Relaxed structures: Fm-3m CoSi2(111) on P213 RhSi(111)

3 cells of CoSi2(111) on 1 of RhSi(111), with [11-2] along [10-1]; the film is strained by +1.8% and +1.8% in the plane and −1.0% along its normal. The learned potential PET-MAD placed the film on the substrate, for up to three pairs of terminations. DFT then relaxed up to 6 Å on each side of the interface, with the rest of the substrate held and the rest of the film rigid, and the same atoms of each slab alone.

The interface (12 Co, 20 Rh and 44 Si atoms), relaxed in r2SCAN+rVV10:
76
Lattice="6.6151 0 0 -3.3075 5.7288 0 0 0 38.4" pbc="T T F"
Si -1.124 2.373 7.345
Si 1.82 3.573 7.348
Si -0.687 5.526 7.345
Rh 4.865 0.188 7.984
Rh 1.035 1.43 7.983
Rh 4.032 4.125 7.982
Si 3.309 1.914 8.76
Rh 0.004 3.819 9.153
Si -0.604 1.552 9.86
Si 2.268 4.43 9.856
Si -1.657 5.477 9.861
Rh 3.97 0.397 10.684
Rh 1.666 2.093 10.683
Rh 4.286 3.241 10.684
Si -0.001 3.82 11.573
Rh 0.001 0 11.734
Si 2.263 0.603 12.537
Si 4.961 1.658 12.537
Si 2.699 3.468 12.537
Rh 0.64 2.279 13.378
Rh -1.654 4.035 13.378
Rh 1.014 5.144 13.378
Si 0 0 14.244
Rh 3.307 1.908 14.427
Si -1.046 2.505 15.222
Si 1.66 3.569 15.222
Si -0.616 5.38 15.222
Rh 4.958 0.226 16.077
Rh 1.024 1.319 16.076
Rh 3.936 4.178 16.078
Si 3.306 1.908 16.965
Rh -0.001 3.818 17.058
Si -0.63 1.581 17.902
Si 2.252 4.389 17.902
Si -1.623 5.482 17.901
Rh 3.937 0.324 18.772
Rh 1.622 2.153 18.771
Rh 4.364 3.245 18.773
Si 0 3.817 19.675
Rh 3.306 5.725 19.746
Si 2.251 0.257 20.605
Si 5.269 1.819 20.605
Si 2.404 3.649 20.605
Co 0.973 1.985 21.361
Co -2.076 3.892 21.362
Co 1.102 5.582 21.364
Si 0.001 0.002 22.249
Si 3.31 1.91 22.215
Si 0 3.821 22.32
Si 1.089 1.928 23.702
Si -2.183 3.827 23.701
Si 1.099 5.711 23.7
Co 3.31 1.911 24.436
Co 0.002 0.002 24.454
Co 0.001 3.824 24.523
Si 2.204 0.013 25.198
Si 5.508 1.905 25.2
Si 2.219 3.818 25.199
Si 3.314 1.901 26.767
Si 0.006 3.81 26.767
Si -3.301 5.72 26.767
Co 5.516 1.899 27.497
Co 2.208 3.809 27.497
Co -1.099 5.719 27.497
Si 1.108 1.901 28.238
Si -2.199 3.81 28.238
Si 1.108 5.72 28.238
Si -1.096 1.902 29.799
Si 2.211 3.812 29.799
Si -1.096 5.721 29.799
Co 1.108 1.901 30.528
Co -2.199 3.81 30.528
Co 1.108 5.72 30.528
Si 3.312 1.904 31.127
Si 0.004 3.814 31.127
Si -3.303 5.723 31.127

The slab of P213 RhSi(111) alone (20 Rh and 20 Si atoms), relaxed in r2SCAN+rVV10:
40
Lattice="6.6151 0 0 -3.3075 5.7288 0 0 0 25.6" pbc="T T F"
Si -1.124 2.373 6.69
Si 1.82 3.573 6.693
Si -0.687 5.526 6.69
Rh 4.865 0.188 7.33
Rh 1.035 1.43 7.328
Rh 4.032 4.125 7.327
Si 3.309 1.914 8.105
Rh 0.004 3.819 8.498
Si -0.604 1.552 9.205
Si 2.268 4.43 9.201
Si -1.657 5.477 9.206
Rh 3.97 0.397 10.029
Rh 1.666 2.093 10.029
Rh 4.286 3.241 10.029
Si -0.001 3.82 10.919
Rh 0.001 0 11.079
Si 2.263 0.603 11.882
Si 4.961 1.658 11.882
Si 2.699 3.468 11.882
Rh 0.64 2.279 12.723
Rh -1.654 4.035 12.723
Rh 1.014 5.144 12.723
Si 0 0 13.589
Rh 3.308 1.91 13.788
Si -1.05 2.492 14.567
Si 1.675 3.573 14.567
Si -0.626 5.394 14.567
Rh 4.975 0.203 15.428
Rh 0.999 1.32 15.43
Rh 3.949 4.206 15.431
Si 3.307 1.911 16.3
Rh -0.002 3.822 16.351
Si -0.616 1.554 17.342
Si 2.267 4.413 17.339
Si -1.65 5.483 17.34
Rh 3.874 0.311 18.058
Rh 1.639 2.219 18.063
Rh 4.413 3.194 18.061
Si 0 3.826 18.803
Rh 3.309 5.722 18.937

The strained slab of Fm-3m CoSi2(111) alone (12 Co and 24 Si atoms), relaxed in r2SCAN+rVV10:
36
Lattice="6.6151 0 0 -3.3075 5.7288 0 0 0 24" pbc="T T F"
Si 2.213 0.008 6.874
Si -1.095 1.918 6.874
Si 2.213 3.827 6.874
Co 4.418 0.008 7.484
Co 1.11 1.918 7.484
Co -2.197 3.827 7.484
Si 0.008 0.008 8.193
Si 3.315 1.918 8.193
Si 0.008 3.827 8.193
Si 4.418 0.008 9.753
Si 1.11 1.918 9.753
Si -2.197 3.828 9.753
Co 0.01 0.012 10.494
Co 3.317 1.922 10.494
Co 0.01 3.831 10.494
Si 2.216 0.015 11.2
Si -1.091 1.924 11.2
Si 2.216 3.834 11.2
Si 0.002 0.001 12.779
Si 3.31 1.911 12.779
Si 0.002 3.821 12.779
Co 2.204 0 13.509
Co 5.512 1.91 13.509
Co 2.204 3.819 13.509
Si 4.412 0.001 14.25
Si 1.104 1.911 14.25
Si -2.203 3.821 14.25
Si 2.207 0.003 15.811
Si -1.1 1.912 15.811
Si 2.207 3.822 15.811
Co 4.412 0.001 16.54
Co 1.104 1.911 16.54
Co -2.203 3.821 16.54
Si 0 0.005 17.139
Si 3.308 1.914 17.139
Si 0 3.824 17.139

The interface (12 Co, 20 Rh and 44 Si atoms), relaxed in r2SCAN+rVV10:
76
Lattice="6.6151 0 0 -3.3075 5.7288 0 0 0 38.4" pbc="T T F"
Rh 3.308 1.911 6.971
Si -1.108 2.399 7.571
Si 1.789 3.571 7.577
Si -0.672 5.495 7.573
Rh 4.938 0.065 8.354
Rh 0.893 1.427 8.351
Rh 4.099 4.249 8.352
Si 3.306 1.915 9.261
Rh 0.003 3.818 9.551
Si -0.61 1.548 10.197
Si 2.274 4.428 10.197
Si -1.659 5.486 10.198
Rh 3.974 0.408 11.062
Rh 1.67 2.084 11.063
Rh 4.276 3.241 11.063
Si -0.001 3.82 11.94
Rh 0 0 12.096
Si 2.263 0.603 12.91
Si 4.961 1.658 12.91
Si 2.699 3.468 12.91
Rh 0.64 2.279 13.751
Rh -1.654 4.035 13.751
Rh 1.014 5.144 13.751
Si 0.001 0.008 14.621
Rh 3.304 1.903 14.805
Si -1.055 2.483 15.589
Si 1.688 3.572 15.588
Si -0.624 5.398 15.591
Rh 4.957 0.218 16.446
Rh 3.958 4.192 16.42
Rh 1.028 1.328 16.484
Si 3.297 1.905 17.364
Rh 0.003 3.81 17.393
Si -0.642 1.612 18.332
Si 2.215 4.384 18.325
Si -1.597 5.495 18.307
Rh 4.08 0.34 19.144
Rh 4.202 3.388 19.103
Rh 1.551 2.045 19.243
Si -0.082 3.836 19.781
Si -0.157 1.728 21.116
Si 3.017 3.703 21.121
Si 3.058 0.054 21.268
Co -1.296 3.725 21.654
Co 1.953 5.658 21.769
Co 1.958 1.85 21.918
Si -2.46 5.607 22.529
Si 4.198 1.877 22.565
Si 0.862 3.757 22.593
Si -1.321 3.754 24.042
Si 1.986 1.853 24.138
Si 1.98 5.672 24.067
Co 4.209 1.858 24.84
Co 0.868 3.775 24.85
Co -2.427 5.649 24.815
Si -0.21 1.837 25.548
Si 3.082 3.757 25.548
Si -0.225 5.68 25.547
Si 4.176 1.812 27.123
Si 0.868 3.722 27.123
Si -2.439 5.631 27.123
Co -0.238 1.811 27.853
Co 3.07 3.72 27.853
Co -0.238 5.63 27.853
Si 1.97 1.812 28.595
Si -1.337 3.722 28.595
Si 1.97 5.631 28.595
Si -0.234 1.814 30.155
Si 3.073 3.723 30.155
Si -0.234 5.633 30.155
Co 1.97 1.812 30.884
Co -1.337 3.722 30.884
Co 1.97 5.631 30.884
Si 4.174 1.816 31.483
Si 0.866 3.725 31.483
Si -2.442 5.635 31.483

The slab of P213 RhSi(111) alone (20 Rh and 20 Si atoms), relaxed in r2SCAN+rVV10:
40
Lattice="6.6151 0 0 -3.3075 5.7288 0 0 0 25.92" pbc="T T F"
Rh 3.308 1.911 6.543
Si -1.108 2.399 7.143
Si 1.789 3.571 7.149
Si -0.672 5.495 7.145
Rh 4.938 0.065 7.926
Rh 0.893 1.427 7.922
Rh 4.099 4.249 7.924
Si 3.306 1.915 8.833
Rh 0.003 3.818 9.123
Si -0.61 1.548 9.768
Si 2.274 4.428 9.768
Si -1.659 5.486 9.769
Rh 3.974 0.408 10.634
Rh 1.67 2.084 10.634
Rh 4.276 3.241 10.635
Si -0.001 3.82 11.511
Rh 0 0 11.667
Si 2.263 0.603 12.482
Si 4.961 1.658 12.482
Si 2.699 3.468 12.482
Rh 0.64 2.279 13.322
Rh -1.654 4.035 13.322
Rh 1.014 5.144 13.322
Si -3.307 5.728 14.196
Rh 3.307 1.91 14.377
Si -1.053 2.486 15.174
Si 1.681 3.572 15.175
Si -0.629 5.397 15.175
Rh 4.967 0.214 16.005
Rh 1.01 1.318 16.006
Rh 3.943 4.194 16.009
Si 3.307 1.909 16.894
Rh 0.001 3.818 16.961
Si -0.617 1.608 17.977
Si 2.226 4.381 17.974
Si -1.604 5.458 17.981
Rh 4.024 0.364 18.622
Rh 1.62 2.059 18.628
Rh 4.287 3.292 18.629
Si 0.001 3.817 19.4

The interface (12 Co, 20 Rh and 44 Si atoms), relaxed in r2SCAN+rVV10:
76
Lattice="6.6151 0 0 -3.3075 5.7288 0 0 0 38.4" pbc="T T F"
Si 3.307 1.919 6.811
Rh 0.005 3.819 7.412
Si -0.572 1.611 7.872
Si 2.206 4.428 7.875
Si -1.618 5.427 7.875
Rh 4.107 0.497 8.632
Rh 1.686 1.934 8.636
Rh 4.14 3.312 8.634
Si -0.001 3.821 9.658
Rh 0.004 0 9.892
Si 2.268 0.603 10.576
Si 4.965 1.662 10.578
Si 2.695 3.468 10.575
Rh 0.687 2.318 11.411
Rh -1.647 3.976 11.41
Rh 0.957 5.168 11.41
Si 0 0 12.284
Rh 3.307 1.91 12.464
Si -1.045 2.513 13.278
Si 1.654 3.567 13.278
Si -0.609 5.377 13.278
Rh 4.961 0.216 14.119
Rh 1.014 1.324 14.119
Rh 3.948 4.189 14.119
Si 3.311 1.908 14.982
Rh 0.001 3.82 15.143
Si -0.612 1.575 15.975
Si 2.254 4.41 15.972
Si -1.632 5.475 15.974
Rh 3.978 0.365 16.791
Rh 1.644 2.108 16.789
Rh 4.319 3.258 16.79
Si 0.001 3.819 17.714
Rh -3.301 5.726 17.826
Si 2.176 0.54 18.671
Si 5.069 1.607 18.675
Si 2.689 3.575 18.657
Rh 0.859 2.32 19.454
Rh -1.729 3.812 19.462
Rh 0.868 5.313 19.456
Si -1.018 1.988 21.232
Si 2.202 3.817 21.207
Si -0.993 5.691 21.229
Co 4.508 0.043 21.995
Co 1.184 1.882 21.998
Co -2.184 3.842 21.999
Si 0.066 0.015 22.736
Si 3.375 1.921 22.727
Si 0.067 3.832 22.759
Si 4.483 0.015 24.264
Si 1.171 1.917 24.266
Si -2.143 3.834 24.267
Co 0.066 0.012 25.034
Co 3.374 1.918 25.023
Co 0.068 3.831 25.034
Si 2.271 0.007 25.729
Si -1.039 1.918 25.731
Si 2.271 3.824 25.731
Si 3.364 1.89 27.311
Si 0.056 3.8 27.311
Si -3.251 5.709 27.311
Co -1.05 1.889 28.041
Co 2.258 3.798 28.041
Co -1.05 5.708 28.041
Si 1.158 1.89 28.782
Si -2.149 3.8 28.782
Si 1.158 5.709 28.782
Si -1.047 1.891 30.342
Si 2.261 3.801 30.342
Si -1.046 5.711 30.342
Co 1.158 1.89 31.071
Co -2.15 3.8 31.071
Co 1.158 5.709 31.071
Si 3.361 1.893 31.67
Si 0.054 3.803 31.67
Si -3.254 5.713 31.67

The slab of P213 RhSi(111) alone (20 Rh and 20 Si atoms), relaxed in r2SCAN+rVV10:
40
Lattice="6.6151 0 0 -3.3075 5.7288 0 0 0 25.6" pbc="T T F"
Si 3.307 1.919 6.528
Rh 0.005 3.819 7.13
Si -0.572 1.611 7.59
Si 2.206 4.428 7.592
Si -1.618 5.427 7.593
Rh 4.107 0.497 8.35
Rh 1.686 1.934 8.354
Rh 4.14 3.312 8.352
Si -0.001 3.821 9.376
Rh 0.004 0 9.609
Si 2.268 0.603 10.294
Si 4.965 1.662 10.296
Si 2.695 3.468 10.293
Rh 0.687 2.318 11.128
Rh -1.647 3.976 11.128
Rh 0.957 5.168 11.128
Si 0 0 12.002
Rh 3.307 1.91 12.181
Si -1.045 2.513 12.996
Si 1.654 3.567 12.996
Si -0.609 5.377 12.996
Rh 4.961 0.216 13.836
Rh 1.014 1.324 13.836
Rh 3.948 4.189 13.836
Si 3.308 1.91 14.705
Rh 0 3.818 14.887
Si -0.599 1.573 15.723
Si 2.244 4.423 15.722
Si -1.645 5.46 15.721
Rh 4.029 0.426 16.5
Rh 1.661 2.024 16.501
Rh 4.233 3.276 16.503
Si 0 3.819 17.366
Rh -0.001 0 17.659
Si 2.179 0.595 18.545
Si 5.006 1.592 18.536
Si 2.734 3.543 18.544
Rh 0.771 2.406 19.074
Rh -1.61 3.859 19.077
Rh 0.84 5.196 19.073
